Relaxed structures: R-3m Bi2GeTe4(0001) on R3c BaB2O4(11-20)

6 cells of Bi2GeTe4(0001) on 1 of BaB2O4(11-20), with [2-1-10] along [1-10-1]; the film is strained by −3.6% and −4.2% in the plane and +4.4% along its normal. The learned potential PET-MAD placed the film on the substrate, for up to three pairs of terminations. DFT then relaxed up to 6 Å on each side of the interface, with the rest of the substrate held and the rest of the film rigid, and the same atoms of each slab alone.

The interface (36 B, 18 Ba, 24 Bi, 12 Ge, 72 O and 48 Te atoms), relaxed in r2SCAN+rVV10:
210
Lattice="8.3411 0 0 -2.1514 10.797 0 0 0 60.48" pbc="T T F"
O 5.578 8.431 7.13
O -0.618 10.647 7.519
Ba -0.636 7.103 7.563
O 5.524 5.43 7.832
Ba 6.506 3.115 7.863
O 4.082 2.242 8.196
Ba 1.855 10.385 8.172
O 2.054 3.553 8.379
O 3.407 6.454 8.441
B 5.395 8.79 8.353
B 1.131 0.348 8.65
O 0.046 4.83 8.678
B 4.643 5.866 8.717
O 0.004 1.175 8.883
B 3.18 2.916 8.896
O 4.317 9.533 8.878
O 1.543 7.83 9.086
B 1.162 4.283 9.155
B 2.643 7.137 9.379
O 6.329 8.364 9.37
O 1.932 0.086 9.819
B -0.314 1.725 10.138
O 4.955 5.728 10.102
B 4.137 9.82 10.239
O 6.964 2.502 10.305
O 3.327 3.002 10.3
O 1.417 4.383 10.548
O 3.006 10.383 10.643
O 3.107 7.092 10.729
B 6.253 8.663 10.723
B 1.716 0.645 11.074
B 4.254 6.38 11.136
O 5.174 9.483 11.115
O 0.563 1.449 11.184
B 2.45 3.671 11.174
Ba -1.052 5.355 11.521
O -1.251 8.177 11.622
Ba 1.279 8.723 12.019
O 2.494 0.447 12.117
Ba 4.973 1.824 12.074
O 4.707 6.327 12.378
O 2.626 3.584 12.485
O 6.796 3.584 13.347
O 0.537 6.327 13.454
Ba 0.788 1.935 13.766
Ba 5.424 8.841 13.816
O 6.514 0.51 13.941
Ba 3.068 5.41 14.3
O 2.936 8.188 14.269
B 6.616 3.793 14.637
O 4.527 1.534 14.75
B 0.094 6.498 14.685
O 0.98 9.452 14.694
B 5.756 0.861 14.962
O -1.105 7.154 15.007
B 2.125 8.758 15.14
O -1.125 10.516 15.127
O 5.51 4.464 15.171
B 0.003 9.975 15.547
O 2.614 2.745 15.563
O 7.547 3.296 15.573
B 3.706 2.036 15.773
O 0.848 6.035 15.793
O 6.094 0.636 16.306
B 6.801 7.435 16.326
O 5.709 8.144 16.536
O 2.301 8.695 16.526
B 5.249 4.576 16.552
O 0.264 9.862 16.928
B 7.371 3.36 16.959
O 4.121 5.117 16.972
O 4.141 1.756 17.092
B 0.51 6.259 17.137
O -0.719 6.933 17.349
B 5.34 1.099 17.414
O 6.227 4.053 17.405
B 1.369 9.191 17.462
Ba 8.315 0.011 17.799
O -0.159 2.789 17.83
O 1.267 5.908 18.158
Ba 2.329 3.443 18.283
Ba 3.882 7.334 18.333
O 5.783 0.929 18.645
O 1.55 8.982 18.752
O 5.72 8.982 19.614
O 1.612 0.929 19.721
Ba -0.277 7.214 20.044
Ba 6.514 3.346 20.1
O 5.548 5.848 20.06
O 3.998 2.784 20.549
Ba 2.039 10.732 20.585
O 3.591 6.867 20.927
B 5.573 9.106 20.923
B 1.165 1.028 20.958
O 2.058 4.061 21.053
B 4.768 6.103 21.093
O -0.018 1.691 21.341
B 3.177 3.301 21.445
O -0.088 4.993 21.549
O 4.513 9.773 21.548
O 1.665 8 21.765
O 6.5 8.51 21.79
B 1.049 4.442 21.948
O 1.909 0.477 22.012
B 2.72 7.221 21.959
O 5.015 5.665 22.389
B 7.876 1.78 22.689
O 3.322 3.099 22.816
B 4.27 9.653 22.938
O 6.766 2.47 22.962
O 3.038 6.732 23.238
B 6.319 8.344 23.178
O 1.268 4.192 23.318
B 1.553 0.563 23.38
O 3.147 10.18 23.418
B 4.203 5.985 23.531
O 0.316 1.154 23.654
O 5.178 8.941 23.709
B 2.385 3.5 23.813
O -1.136 7.634 23.861
Ba 7.059 5.025 24.038
O 2.408 0.104 24.274
Ba 1.221 8.553 24.32
Ba 4.713 1.609 24.488
O 4.599 5.584 24.705
O 2.613 3.143 25.05
Te 1.127 3.693 27.131
Te 7.378 0.08 27.215
Te 3.212 7.259 27.23
Te 5.296 3.707 27.342
Te -0.984 7.271 27.288
Te 3.195 0.072 27.383
Bi 5.327 1.278 29.125
Bi 1.057 1.352 29.076
Bi -0.872 4.846 29.079
Bi 3.147 4.892 29.076
Bi 1.139 8.435 29.12
Bi 5.257 8.499 29.094
Te 3.197 2.481 31.237
Te -1.014 9.696 31.233
Te 7.372 2.492 31.288
Te 1.091 6.076 31.288
Te 5.231 6.091 31.266
Te 3.166 9.674 31.267
Ge 3.22 0.093 32.967
Ge 7.391 0.093 32.967
Ge 1.113 3.692 32.967
Ge 5.284 3.692 32.967
Ge -0.994 7.291 32.967
Ge 3.176 7.291 32.967
Te 1.13 1.29 34.678
Te 5.3 1.29 34.678
Te 3.193 4.889 34.678
Te 7.364 4.889 34.678
Te 1.086 8.488 34.678
Te 5.256 8.488 34.678
Bi 3.209 2.488 36.847
Bi 7.38 2.488 36.847
Bi 1.102 6.087 36.847
Bi 5.273 6.087 36.847
Bi -1.005 9.686 36.847
Bi 3.165 9.686 36.847
Te 3.226 0.086 38.67
Te 7.397 0.086 38.67
Te 1.119 3.685 38.67
Te 5.289 3.685 38.67
Te -0.988 7.284 38.67
Te 3.182 7.284 38.67
Te 1.118 1.3 41.964
Te 5.289 1.3 41.964
Te 3.181 4.899 41.964
Te 7.352 4.899 41.964
Te 1.074 8.498 41.964
Te 5.245 8.498 41.964
Bi 3.201 2.493 43.791
Bi 7.372 2.493 43.791
Bi 1.094 6.092 43.791
Bi 5.265 6.092 43.791
Bi -1.013 9.691 43.791
Bi 3.157 9.691 43.791
Te 3.216 0.094 45.963
Te 7.386 0.094 45.963
Te 1.108 3.693 45.963
Te 5.279 3.693 45.963
Te -0.999 7.292 45.963
Te 3.172 7.292 45.963
Ge 1.128 1.293 47.673
Ge 5.298 1.293 47.673
Ge 3.191 4.892 47.673
Ge 7.362 4.892 47.673
Ge 1.084 8.491 47.673
Ge 5.254 8.491 47.673
Te 3.209 2.485 49.369
Te 7.38 2.485 49.369
Te 1.102 6.084 49.369
Te 5.273 6.084 49.369
Te -1.005 9.683 49.369
Te 3.166 9.683 49.369
Bi 3.227 0.082 51.548
Bi 7.397 0.082 51.548
Bi 1.119 3.681 51.548
Bi 5.29 3.681 51.548
Bi -0.988 7.28 51.548
Bi 3.183 7.28 51.548
Te 1.138 1.277 53.371
Te 5.309 1.277 53.371
Te -0.969 4.876 53.371
Te 3.201 4.876 53.371
Te 1.094 8.475 53.371
Te 5.265 8.475 53.371

The strained slab of R-3m Bi2GeTe4(0001) alone (24 Bi, 12 Ge and 48 Te atoms), relaxed in r2SCAN+rVV10:
84
Lattice="8.3411 0 0 -2.1514 10.797 0 0 0 40.32" pbc="T T F"
Te 3.207 0.092 7.109
Te 7.378 0.092 7.108
Te 1.1 3.688 7.11
Te 5.271 3.69 7.109
Te -1.008 7.291 7.111
Te 3.165 7.291 7.11
Bi 1.119 1.286 8.932
Bi 5.291 1.286 8.932
Bi 3.183 4.887 8.931
Bi 7.354 4.887 8.932
Bi 1.077 8.487 8.932
Bi 5.246 8.488 8.932
Te 3.2 2.483 11.113
Te 7.371 2.483 11.112
Te 1.093 6.083 11.111
Te 5.263 6.084 11.112
Te -1.015 9.681 11.113
Te 3.156 9.682 11.113
Ge 3.221 0.077 12.809
Ge 7.392 0.077 12.809
Ge 1.114 3.676 12.809
Ge 5.285 3.676 12.809
Ge -0.993 7.275 12.809
Ge 3.177 7.275 12.809
Te 1.131 1.274 14.519
Te 5.301 1.274 14.519
Te 3.194 4.873 14.519
Te 7.364 4.873 14.519
Te 1.087 8.472 14.519
Te 5.257 8.472 14.519
Bi 3.21 2.473 16.688
Bi 7.381 2.473 16.688
Bi 1.103 6.072 16.688
Bi 5.274 6.072 16.688
Bi -1.004 9.671 16.688
Bi 3.166 9.671 16.688
Te 3.227 0.07 18.512
Te 7.398 0.07 18.512
Te 1.12 3.669 18.512
Te 5.29 3.669 18.512
Te -0.987 7.268 18.512
Te 3.183 7.268 18.512
Te 1.119 1.284 21.805
Te 5.29 1.284 21.805
Te 3.182 4.883 21.805
Te 7.353 4.883 21.805
Te 1.075 8.482 21.805
Te 5.245 8.482 21.805
Bi 3.202 2.478 23.632
Bi 7.373 2.478 23.632
Bi 1.095 6.077 23.632
Bi 5.266 6.077 23.632
Bi -1.012 9.676 23.632
Bi 3.158 9.676 23.632
Te 3.216 0.079 25.805
Te 7.387 0.079 25.805
Te 1.109 3.678 25.805
Te 5.28 3.678 25.805
Te -0.998 7.277 25.805
Te 3.172 7.277 25.805
Ge 1.129 1.277 27.515
Ge 5.299 1.277 27.515
Ge 3.192 4.876 27.515
Ge 7.362 4.876 27.515
Ge 1.085 8.475 27.515
Ge 5.255 8.475 27.515
Te 3.21 2.469 29.21
Te 7.381 2.469 29.21
Te 1.103 6.068 29.21
Te 5.274 6.068 29.21
Te -1.004 9.667 29.21
Te 3.166 9.667 29.21
Bi 3.228 0.066 31.39
Bi 7.398 0.066 31.39
Bi 1.12 3.665 31.39
Bi 5.291 3.665 31.39
Bi -0.987 7.264 31.39
Bi 3.183 7.264 31.39
Te 1.139 1.262 33.212
Te 5.31 1.262 33.212
Te -0.968 4.861 33.212
Te 3.202 4.861 33.212
Te 1.095 8.46 33.212
Te 5.266 8.46 33.212
